Relaxed structures from a DFT study of these cases:
- W on In's site with added H near the interface of amorphous Al2O3 on amorphous In3GaZn2O8
- W on In's site near the interface of amorphous Al2O3 on amorphous In3GaZn2O8

They can include metastable forms and reference structures, such as a clean host or a free molecule. Learned potentials proposed many of the starting structures, and made any amorphous part.

A periodic cell (Al52Ga10HIn29O158WZn20, charge +4), relaxed in r2SCAN:
271
Lattice="11 0 0 0 11 0 0 0 26.1985" pbc="T T T"
O 7.503 9.48 0.229
O 0.275 10.058 0.208
In 8.23 3.512 0.383
In 2.52 3.762 0.644
O 5.545 7.145 0.642
Zn 3.549 0.353 0.751
Zn 6.914 0.225 0.854
O 9.154 5.199 1.028
Ga 5.703 5.256 1.058
In 3.46 7.452 1.074
In 9.352 9.125 1.056
O 5.948 3.189 1.19
O 1.303 7.734 1.174
O 3.824 5.223 1.415
In 0.015 6.063 1.36
Zn 0.015 2.468 1.597
O 9.157 2.244 1.728
O 3.226 9.688 1.711
O 3.263 2.039 1.921
Zn 1.293 9.707 1.941
O 1.002 3.994 2.279
O 9.319 7.537 2.416
O 5.795 0.089 2.485
O 0.812 0.793 2.504
O 8.743 10.557 2.539
Zn 8.365 5.77 2.699
In 5.281 2.124 2.821
O 6.433 5.623 2.836
O 3.941 7.283 3.148
Ga 10.239 0.172 3.399
Ga 2.271 1.512 3.43
Zn 4.12 5.23 3.395
Zn 8.791 2.784 3.517
In 4.285 9.513 3.491
O 0.453 6.531 3.587
O 0.12 9.485 3.59
O 7.106 1.996 3.97
O 9.336 4.555 4.024
Zn 2.219 7.134 4.087
Ga 10.112 7.78 4.091
In 7.213 10.708 4.162
O 3.493 0.395 4.293
O 4.656 3.548 4.252
In 0.542 4.463 4.288
O 6.053 8.95 4.38
O 10.018 1.551 4.562
In 6.33 6.893 4.63
O 2.574 5.334 4.784
O 1.682 2.537 4.859
O 2.804 8.743 5.036
O 8.469 7.157 5.055
Zn 1.076 9.584 5.283
O 8.781 10.226 5.588
In 6.312 2.877 5.691
O 6.759 5.011 5.847
In 3.131 3.759 5.901
O 10.817 8.158 5.891
O 6.223 0.547 5.963
Zn 4.221 0.5 6.074
In 8.889 5.071 6.059
O 0.018 4.838 6.304
In 9.225 1.108 6.434
O 5.092 6.912 6.39
Zn 1.247 1.58 6.558
O 4.473 2.4 6.673
O 8.21 2.992 6.754
In 3.715 8.275 6.829
In 8.841 8.467 6.803
O 1.435 10.627 6.833
Zn 0.358 6.588 6.97
Zn 5.765 5.464 7.475
O 4.302 10.121 7.624
O 10.737 1.654 7.707
O 2.105 3.046 7.665
O 9.386 6.539 7.678
O 1.825 7.762 7.881
In 6.407 10.901 7.936
O 7.195 8.88 8.014
Ga 0.982 9.52 8.186
O 8.346 0.611 8.313
O 4.345 4.819 8.609
In 3.943 2.7 8.741
O 10.221 9.243 8.794
O 5.975 1.909 8.855
In 7.898 2.789 8.863
In 0.447 3.067 9.05
O 7.062 4.868 9.065
Zn 8.887 5.62 9.266
O 3.152 1.038 9.735
O 9.597 3.867 9.716
Zn 1.937 7.478 9.82
In 3.937 10.131 9.79
O 1.827 9.587 9.879
In 9.424 0.14 9.986
In 6.738 8.476 9.954
O 4.661 8.014 10.08
O 6.012 10.48 10.094
Ga 10.075 8.115 10.318
In 5.456 4.794 10.371
O 10.896 1.452 10.503
O 1.853 3.766 10.453
O 0.261 6.749 10.539
O 8.407 7.223 10.472
Zn 1.521 0.506 10.605
O 8.035 1.648 10.819
Zn 6.034 1.431 10.857
O 4.65 3.008 10.912
O 2.824 6.753 11.41
O 9.839 9.589 11.454
Ga 2.974 2.826 11.699
In 9.348 2.754 11.928
In 1.196 5.206 11.889
O 5.598 6.164 11.912
W 4.36 7.496 12.005
O 3.832 9.488 12.068
Zn 8.327 6.263 12.22
O 6.28 8.636 12.172
O 2.201 1.234 12.323
O 8.023 4.481 12.505
H 7.167 8.316 12.503
O 5.446 1.169 12.72
O 10.921 3.716 12.686
O 2.905 4.245 12.861
Zn 5.561 10.331 12.925
O 10.035 1.033 13.278
O 8.538 7.875 13.267
Ga 9.959 9.255 13.278
Ga 0.831 1.394 13.545
O 0.628 8.457 13.622
In 2.434 9.614 13.581
O 3.988 7.548 13.761
O 0.686 5.761 13.862
Ga 5.983 2.078 14.182
O 5.8 3.912 14.22
Al 7.641 4.22 14.241
Zn 3.969 4.475 14.348
O 7.813 2.386 14.374
Al 0.101 4.196 14.477
O 1.299 10.937 14.605
O 1.023 2.708 14.733
O 6.349 10.202 14.686
Al 0.68 7.152 14.853
In 7.32 8.385 14.863
O 9.373 9.846 14.932
O 9.392 4.465 14.967
In 9.186 1.032 15.24
O 7.353 5.816 15.293
O 3.141 9.369 15.551
O 4.106 5.817 15.83
O 10.161 7.242 15.811
O 5.296 1.52 15.864
O 2.012 6.955 15.944
Al 3.733 7.671 15.889
Al 9.036 5.861 16.005
O 5.675 7.681 16.007
O 3.1 3.537 16.231
Al 1.897 10.501 16.279
Al 6.13 10.986 16.26
O 0.719 4.475 16.375
Al 5.82 5.842 16.371
Al 9.81 8.928 16.444
Al 1.294 2.675 16.503
Al 2.394 5.229 16.538
O 10.367 2.099 16.698
O 7.799 0.369 16.764
O 8.134 8.46 16.828
O 2.088 1.138 16.866
Al 4.577 2.825 16.919
O 0.357 9.675 16.925
O 5.754 4.17 17.144
O 5.5 9.81 17.411
Al 9.528 3.396 17.507
O 8.832 5.043 17.535
Al 6.538 8.246 17.606
O 3.834 7.757 17.831
O 7.877 2.799 17.922
O 6.605 6.368 18
O 2.619 10.222 18.134
Al 7.174 4.439 18.186
O 2.448 5.336 18.315
Al 7.84 1.119 18.376
O 4.22 2.03 18.431
Al 4.107 9.396 18.399
O 1.388 2.69 18.623
Al 2.534 1.146 18.682
Al 0.866 9.62 18.676
Al 2.711 6.949 18.94
O 1.324 7.98 19.137
O 6.413 0.529 19.197
O 10.125 3.453 19.186
Al 1.207 4.402 19.236
O 10.162 9.096 19.237
O 9.319 0.826 19.316
O 6.778 8.511 19.336
O 0.038 5.708 19.441
O 0.848 0.265 19.467
Al 10.867 1.838 19.485
Al 7.199 6.778 19.76
O 7.475 4.753 19.912
Al 10.664 7.425 19.896
Al 5.05 1.548 19.977
Al 9.418 5.019 19.98
O 8.93 6.797 19.991
O 4.489 9.359 20.167
Al 9.43 10.314 20.26
O 3.324 0.896 20.368
Al 6.334 9.983 20.37
O 3.429 6.741 20.525
O 1.9 4.288 20.914
O 5.909 6.393 20.927
O 5.877 2.843 20.968
O 7.942 10.215 21.104
O 0.463 1.933 21.194
Al 4.799 7.769 21.325
Al 0.942 0.214 21.447
O 5.515 0.382 21.415
Al 6.086 4.636 21.378
O 2.045 9.831 21.509
Al 3.756 10.505 21.497
O 0.123 7.431 21.609
O 9.812 4.635 21.651
Al 2.948 5.519 21.7
O 10.406 10.411 21.693
O 6.121 8.815 21.997
Al 1.359 3.083 22.111
Al 6.457 1.693 22.32
O 4.344 4.575 22.254
Al 1.655 8.168 22.395
Al 0.07 5.769 22.556
O 3.568 8.253 22.577
O 8.126 2.273 22.693
Al 7.521 9.575 22.703
O 1.844 6.309 22.809
O 7.149 4.84 22.857
O 2.742 2.397 23.01
Al 8.77 4.056 22.979
O 0.617 4.048 23.328
O 3.93 10.896 23.311
O 0.968 0.441 23.382
Al 10.421 10.016 23.407
O 8.958 8.9 23.479
O 6.993 0.084 23.601
Al 4.104 3.388 23.551
O 5.546 2.376 23.713
O 9.799 5.89 23.798
Al 2.595 0.844 23.883
O 0.703 8.82 23.858
O 4.954 6.435 24.093
Al 4.083 7.899 24.214
Al 8.457 1.453 24.267
Al 6.501 5.751 24.256
Al 9.201 7.376 24.435
Al 5.361 10.793 24.377
O 9.792 0.318 24.555
O 9.295 3.356 24.604
O 7.503 7.111 24.846
O 5.317 9.086 24.83
Al 0.019 3.853 24.953
O 3.955 3.369 25.326
O 2.751 8.03 25.343
Al 0.459 0.608 25.375
O 2.269 0.584 25.549
Al 5.639 2.574 25.626
O 6.531 4.587 25.595
Al 0.966 8.408 25.624
O 7.412 1.771 25.683
O 10.222 7.738 25.828
Al 6.489 8.199 25.829
O 5.14 0.753 25.862
O 0.416 2.337 25.855
O 0.955 4.958 25.968

A periodic cell (Al52Ga10HIn29O158WZn20, charge +4), relaxed in r2SCAN:
271
Lattice="11 0 0 0 11 0 0 0 26.1985" pbc="T T T"
O 7.505 9.437 0.248
O 0.318 10.109 0.202
In 8.295 3.47 0.317
In 2.519 3.772 0.582
O 5.58 7.09 0.617
Zn 3.533 0.381 0.741
Zn 6.855 0.178 0.82
Ga 5.727 5.21 1.046
O 9.21 5.156 1.024
In 3.499 7.437 1.076
In 9.366 9.143 1.087
O 5.968 3.175 1.177
O 1.345 7.761 1.202
O 3.847 5.198 1.415
In 0.055 6.083 1.38
Zn 0.036 2.551 1.537
O 9.191 2.232 1.735
O 3.256 9.712 1.708
O 3.293 2.071 1.907
Zn 1.321 9.733 1.923
O 1.024 4.046 2.279
O 9.348 7.518 2.433
O 5.805 0.09 2.487
O 0.84 0.849 2.472
O 8.763 10.553 2.57
Zn 8.396 5.739 2.674
In 5.306 2.124 2.808
O 6.467 5.596 2.833
O 3.996 7.274 3.143
Ga 10.282 0.226 3.334
Ga 2.297 1.555 3.404
Zn 4.14 5.207 3.387
Zn 8.831 2.792 3.513
In 4.316 9.555 3.484
O 0.5 6.56 3.63
O 0.133 9.519 3.574
O 7.143 2.001 3.958
O 9.38 4.554 4.044
Zn 2.284 7.135 4.087
Ga 10.134 7.793 4.101
In 7.235 10.717 4.15
O 3.502 0.446 4.312
O 4.669 3.52 4.263
In 0.591 4.489 4.3
O 6.085 8.958 4.35
O 10.037 1.52 4.586
In 6.368 6.907 4.599
O 1.703 2.582 4.828
O 2.636 5.344 4.825
O 2.876 8.762 5.01
O 8.501 7.174 5.078
Zn 1.135 9.585 5.226
In 6.338 2.912 5.653
O 8.658 10.216 5.726
O 6.79 5.027 5.823
O 6.163 0.547 5.9
In 3.176 3.748 5.936
O 10.842 8.204 5.895
Zn 4.198 0.643 6.109
In 8.919 5.076 6.065
O 0.067 4.837 6.338
Zn 1.23 1.542 6.448
O 5.229 7.027 6.432
In 9.239 1.099 6.453
O 1.595 10.64 6.74
O 4.588 2.506 6.807
O 8.204 2.958 6.767
In 3.786 8.345 6.813
Zn 0.414 6.62 6.945
In 8.875 8.44 6.853
Zn 5.785 5.476 7.448
O 2.151 2.878 7.601
O 10.795 1.508 7.719
O 9.418 6.523 7.671
O 4.383 10.162 7.749
O 1.892 7.844 7.797
In 6.482 10.813 7.798
Ga 1.057 9.604 8.123
O 7.244 8.87 8.183
O 8.356 0.581 8.344
O 4.343 4.907 8.585
O 10.348 9.232 8.813
In 7.773 2.719 8.855
In 3.869 2.833 8.902
O 5.895 1.561 8.955
In 0.452 3.07 8.952
O 7.058 4.786 9.002
Zn 8.868 5.566 9.237
O 9.561 3.79 9.615
Zn 2.292 7.587 9.702
O 1.908 9.83 9.765
In 4.042 10.246 9.873
In 9.539 0.133 9.963
O 2.024 3.754 10.115
O 4.136 8.051 10.095
In 7.097 8.398 10.141
O 3.358 1.187 10.257
In 5.444 5.011 10.378
Ga 10.454 8.107 10.38
O 10.941 1.524 10.51
O 8.825 7.171 10.465
Zn 1.521 0.535 10.718
O 0.83 6.915 10.673
O 8.079 1.605 10.83
O 6.054 10.119 10.821
Zn 6.152 1.48 10.931
O 4.933 3.133 10.911
O 6.131 6.821 11.155
O 10.002 9.6 11.463
In 1.666 4.964 11.716
O 3.718 5.981 11.688
In 9.393 2.883 11.768
Ga 3.568 2.203 11.956
W 4.423 7.644 11.966
O 3.678 9.47 12.097
Zn 8.213 6.324 12.189
O 10.878 4.119 12.363
O 7.906 4.5 12.403
O 2.173 0.857 12.558
O 5.126 1.272 12.747
Zn 5.531 10.339 12.819
O 2.876 3.609 12.901
O 5.703 8.182 13.105
O 10.022 1.416 13.294
O 8.524 7.87 13.254
Ga 9.905 9.139 13.274
H 2.684 6.715 13.602
O 3.271 7.492 13.621
In 2.269 9.72 13.606
Ga 0.821 1.426 13.692
O 0.576 8.405 13.657
O 1.121 5.676 13.986
O 5.661 3.957 14.131
Al 0.025 4.288 14.1
Al 7.526 4.258 14.139
Ga 5.873 2.129 14.234
O 7.684 2.451 14.399
Zn 3.766 4.334 14.403
O 6.327 10.393 14.588
O 0.894 2.908 14.746
In 7.132 8.434 14.695
O 9.421 4.628 14.756
O 9.344 9.944 14.842
O 1.054 10.943 14.751
Al 0.684 7.119 14.89
In 9.114 1.106 15.214
O 7.253 5.785 15.223
O 3.013 9.366 15.566
O 10.111 7.261 15.721
O 3.981 5.829 15.786
O 5.194 1.56 15.884
Al 8.944 5.918 15.886
Al 3.601 7.684 16.003
O 5.552 7.693 15.968
Al 6.088 0.036 16.237
O 2.991 3.558 16.25
O 1.876 6.956 16.153
Al 5.726 5.848 16.315
Al 9.729 8.964 16.323
Al 1.787 10.493 16.346
Al 1.17 2.651 16.538
O 7.752 0.407 16.746
O 10.331 2.082 16.686
Al 2.286 5.222 16.654
O 8.041 8.475 16.659
O 2.045 1.152 16.867
Al 4.491 2.858 16.955
O 0.596 4.354 16.985
O 0.248 9.655 16.977
O 5.704 4.177 17.114
O 8.815 5.085 17.407
O 5.436 9.84 17.359
Al 9.692 3.525 17.489
Al 6.487 8.26 17.526
O 7.961 2.846 17.871
O 6.577 6.386 17.927
O 3.789 7.786 17.871
Al 7.2 4.444 18.092
O 2.55 10.226 18.152
Al 7.845 1.177 18.354
O 4.168 2.034 18.446
O 2.494 5.338 18.402
Al 4.071 9.434 18.405
Al 2.486 1.133 18.715
O 1.359 2.595 18.745
Al 0.778 9.6 18.718
Al 2.671 6.968 18.984
Al 1.088 4.393 19.108
O 6.41 0.551 19.183
O 10.127 3.486 19.238
O 1.285 7.988 19.196
O 6.759 8.529 19.261
O 10.107 9.086 19.314
O 9.286 0.852 19.35
O 0.783 0.222 19.541
Al 10.837 1.84 19.55
O 10.979 5.737 19.483
Al 7.165 6.788 19.694
O 7.458 4.751 19.843
Al 5.023 1.525 19.959
O 8.873 6.807 20.049
Al 10.613 7.432 19.953
Al 9.381 5.038 20.05
O 4.484 9.36 20.163
Al 6.331 9.974 20.348
Al 9.415 10.344 20.297
O 3.32 0.851 20.372
O 3.419 6.77 20.546
O 5.866 2.831 20.931
O 1.835 4.3 20.863
O 5.891 6.383 20.872
O 7.921 10.204 21.116
O 0.407 1.912 21.265
Al 6.06 4.635 21.315
Al 4.792 7.752 21.322
O 5.508 0.359 21.42
Al 0.904 0.198 21.488
O 2.018 9.825 21.55
Al 3.735 10.465 21.52
Al 2.922 5.487 21.639
O 9.735 4.665 21.742
O 0.104 7.418 21.659
O 10.366 10.409 21.754
O 6.133 8.769 21.972
Al 1.368 3.09 22.074
O 4.33 4.555 22.199
Al 6.403 1.693 22.265
Al 1.663 8.155 22.41
Al 0.125 5.76 22.577
O 3.593 8.298 22.583
O 8.096 2.136 22.686
Al 7.535 9.492 22.689
O 7.124 4.769 22.808
O 1.901 6.322 22.792
Al 8.678 3.863 22.914
O 2.754 2.378 22.961
O 0.683 4.069 23.3
O 3.916 10.889 23.338
O 0.956 0.423 23.439
Al 4.104 3.38 23.512
O 8.974 8.846 23.498
Al 10.431 9.981 23.453
O 6.998 10.973 23.649
O 5.547 2.354 23.687
Al 2.591 0.866 23.892
O 0.721 8.797 23.888
O 10.113 5.926 24.014
O 4.997 6.415 24.048
Al 8.322 1.217 24.237
Al 6.529 5.699 24.225
Al 4.096 7.861 24.204
Al 5.343 10.739 24.386
Al 9.279 7.352 24.488
O 9.765 0.276 24.582
O 9.255 3.48 24.558
O 7.561 7.039 24.833
O 5.337 9.035 24.834
Al 10.946 4.099 24.885
O 3.975 3.376 25.29
Al 0.436 0.703 25.358
O 2.782 8.017 25.355
O 2.257 0.736 25.574
Al 5.654 2.583 25.601
O 6.54 4.53 25.562
Al 0.996 8.427 25.649
O 7.412 1.734 25.671
O 0.338 2.46 25.794
Al 6.529 8.141 25.806
O 5.142 0.737 25.852
O 10.237 7.791 25.903
O 1.012 5.034 25.973

A periodic cell (Al52Ga10HIn29O158WZn20, charge +2), relaxed in r2SCAN:
271
Lattice="11 0 0 0 11 0 0 0 26.1985" pbc="T T T"
O 7.504 9.436 0.228
O 0.319 10.108 0.176
In 8.289 3.47 0.307
In 2.515 3.779 0.581
O 5.579 7.088 0.6
Zn 3.524 0.394 0.729
Zn 6.876 0.183 0.833
Ga 5.725 5.207 1.043
O 9.196 5.171 0.994
In 3.492 7.44 1.054
In 9.358 9.135 1.096
O 5.95 3.163 1.167
O 1.335 7.76 1.17
O 3.843 5.207 1.392
In 0.051 6.074 1.376
Zn 0.031 2.525 1.528
O 9.179 2.242 1.72
O 3.249 9.725 1.684
O 3.286 2.076 1.882
Zn 1.315 9.73 1.912
O 1.006 4.044 2.244
O 9.336 7.513 2.428
O 5.822 0.088 2.478
O 0.84 0.843 2.474
O 8.762 10.562 2.553
Zn 8.397 5.727 2.672
In 5.299 2.118 2.822
O 6.464 5.607 2.814
O 3.983 7.298 3.103
Ga 10.281 0.209 3.359
Ga 2.313 1.548 3.393
Zn 4.17 5.244 3.376
Zn 8.836 2.782 3.517
O 0.131 9.508 3.548
In 4.332 9.565 3.457
O 0.501 6.564 3.588
O 7.136 2.01 3.945
O 9.381 4.556 4.023
Zn 2.283 7.155 4.084
Ga 10.118 7.777 4.112
O 4.691 3.555 4.234
In 7.256 10.722 4.187
O 3.587 0.497 4.284
In 0.6 4.494 4.275
O 6.091 8.965 4.342
O 10.005 1.511 4.583
In 6.407 6.913 4.62
O 1.724 2.593 4.79
O 2.641 5.353 4.763
O 2.885 8.801 4.961
O 8.51 7.183 5.08
Zn 1.119 9.57 5.221
In 6.374 2.931 5.663
O 8.724 10.196 5.716
O 6.808 5.044 5.828
O 6.247 0.569 5.936
In 3.192 3.78 5.906
O 10.852 8.182 5.868
Zn 4.27 0.66 6.116
In 8.944 5.054 6.075
O 0.101 4.854 6.286
Zn 1.311 1.55 6.426
O 5.167 6.985 6.359
In 9.236 1.082 6.492
O 1.575 10.627 6.722
O 4.609 2.545 6.761
O 8.24 2.987 6.762
In 3.837 8.41 6.769
Zn 0.427 6.621 6.945
In 8.901 8.441 6.934
Zn 5.813 5.524 7.47
O 10.844 1.587 7.601
O 2.187 2.93 7.572
O 9.429 6.476 7.635
O 1.965 7.821 7.72
O 4.389 10.234 7.682
In 6.526 10.844 7.87
Ga 1.05 9.565 8.1
O 7.22 8.866 8.184
O 8.402 0.655 8.419
O 4.382 4.965 8.628
O 10.435 8.986 8.766
O 5.899 1.657 8.907
In 7.823 2.751 8.882
In 3.901 2.872 8.884
In 0.447 2.976 8.962
O 7.119 4.818 9.002
Zn 8.915 5.638 9.282
Zn 2.421 7.514 9.579
O 9.634 3.852 9.659
O 1.915 9.814 9.715
In 3.985 10.317 9.83
O 4.197 8.098 10.035
O 2.011 3.647 10.124
O 3.254 1.241 10.193
In 7.46 8.802 10.286
In 9.195 0.065 10.37
In 5.548 5.054 10.403
Ga 10.645 8.097 10.447
O 10.78 1.448 10.495
O 9.044 7.142 10.545
Zn 1.384 0.454 10.709
O 1.048 6.857 10.68
O 5.871 10.388 10.802
Zn 6.064 1.512 10.916
O 7.977 1.84 10.918
O 4.883 3.186 10.906
O 6.258 6.969 11.088
In 1.704 4.992 11.585
O 3.864 6.001 11.657
O 10.606 9.512 11.684
In 9.456 3.035 11.762
Ga 3.45 2.256 11.892
W 4.537 7.688 11.863
O 3.637 9.458 12.056
Zn 8.201 6.392 12.152
O 7.915 4.559 12.443
O 2.107 0.927 12.484
O 10.929 4.344 12.488
O 4.977 1.358 12.801
Zn 5.422 10.439 12.804
O 2.809 3.708 12.874
O 5.759 8.338 13.039
O 9.978 1.483 13.276
O 8.588 7.828 13.36
Ga 10.04 9.001 13.364
H 2.832 6.698 13.571
O 3.378 7.492 13.582
In 2.248 9.538 13.571
Ga 0.78 1.348 13.663
O 0.635 8.166 13.87
Ga 5.808 2.167 14.237
O 5.635 4.005 14.159
Al 0.06 4.249 14.236
Al 7.512 4.268 14.158
O 7.625 2.467 14.434
Zn 3.737 4.362 14.376
O 6.303 10.477 14.575
O 1.232 5.466 14.739
In 7.131 8.536 14.663
O 1.063 10.831 14.668
O 0.852 2.786 14.78
O 9.424 4.585 14.842
O 9.376 9.928 14.853
In 9.065 1.108 15.185
Al 0.696 7.075 15.229
O 7.247 5.752 15.27
O 3.046 9.359 15.56
O 3.945 5.849 15.771
O 5.162 1.592 15.909
Al 8.915 5.889 15.942
O 10.077 7.239 15.927
O 5.558 7.696 15.939
Al 3.639 7.704 16.048
Al 6.055 0.07 16.231
O 2.939 3.539 16.238
Al 5.701 5.841 16.296
Al 1.783 10.45 16.295
O 1.923 7.098 16.446
Al 9.684 8.984 16.375
Al 2.198 5.218 16.525
Al 1.13 2.587 16.564
O 7.726 0.405 16.742
O 10.28 2.012 16.718
O 7.985 8.544 16.661
O 2.021 1.096 16.852
Al 4.435 2.875 16.961
O 0.245 9.65 16.969
O 5.652 4.188 17.14
O 0.5 4.258 17.087
O 5.414 9.862 17.351
Al 9.679 3.497 17.494
O 8.791 5.063 17.472
Al 6.445 8.264 17.51
O 7.92 2.83 17.879
O 6.566 6.39 17.918
O 3.898 7.778 17.915
Al 7.164 4.426 18.094
O 2.543 10.193 18.16
Al 7.828 1.161 18.346
O 2.466 5.289 18.321
O 4.133 2.018 18.446
Al 4.076 9.438 18.418
Al 2.467 1.09 18.703
O 1.334 2.534 18.742
Al 0.78 9.571 18.701
Al 2.655 6.93 18.88
Al 1.067 4.36 19.034
O 6.394 0.542 19.191
O 1.28 7.961 19.193
O 9.262 0.815 19.348
O 10.082 3.438 19.261
O 6.737 8.532 19.253
O 10.092 9.056 19.283
O 0.76 0.181 19.546
Al 10.812 1.807 19.545
O 10.966 5.702 19.476
Al 7.147 6.787 19.668
O 7.419 4.735 19.848
Al 10.605 7.4 19.925
Al 5 1.515 19.95
Al 9.357 5.011 20.02
O 8.856 6.786 20.021
O 4.475 9.364 20.174
Al 6.321 9.969 20.346
Al 9.406 10.306 20.282
O 3.301 0.831 20.373
O 3.399 6.749 20.477
O 1.828 4.263 20.817
O 5.839 2.825 20.921
O 5.877 6.385 20.859
O 7.913 10.178 21.114
O 0.392 1.883 21.262
Al 6.046 4.635 21.292
Al 4.763 7.742 21.276
O 5.495 0.355 21.425
Al 0.893 0.171 21.475
O 2.012 9.804 21.549
Al 3.724 10.454 21.52
Al 2.901 5.47 21.57
O 0.072 7.409 21.639
O 9.702 4.664 21.727
O 10.357 10.377 21.741
Al 1.357 3.076 22.043
O 6.108 8.756 21.968
O 4.309 4.555 22.171
Al 6.38 1.698 22.253
Al 1.644 8.129 22.383
Al 0.098 5.745 22.545
O 3.576 8.256 22.56
O 8.076 2.125 22.677
O 1.879 6.294 22.735
Al 7.515 9.471 22.683
O 7.1 4.758 22.797
O 2.743 2.374 22.945
Al 8.656 3.854 22.899
O 0.659 4.051 23.269
O 3.901 10.871 23.336
O 0.95 0.402 23.43
Al 10.418 9.96 23.442
Al 4.088 3.39 23.496
O 8.958 8.832 23.488
O 6.986 10.954 23.647
O 5.53 2.357 23.675
Al 2.581 0.865 23.879
O 0.706 8.773 23.867
O 10.114 5.926 23.999
O 4.976 6.385 24.056
Al 8.301 1.195 24.224
Al 6.516 5.686 24.219
Al 4.09 7.841 24.182
Al 5.332 10.725 24.383
O 9.238 3.491 24.54
Al 9.27 7.342 24.48
O 9.751 0.265 24.558
O 7.55 7.029 24.814
O 5.331 9.018 24.814
Al 10.936 4.092 24.864
Al 0.425 0.697 25.339
O 3.961 3.377 25.274
O 2.774 8.014 25.328
O 2.248 0.754 25.559
Al 5.639 2.578 25.596
O 6.535 4.52 25.554
Al 0.984 8.423 25.633
O 7.405 1.727 25.658
O 5.133 0.732 25.835
O 0.305 2.449 25.773
Al 6.527 8.137 25.795
O 1.005 5.027 25.948
O 10.22 7.798 25.891
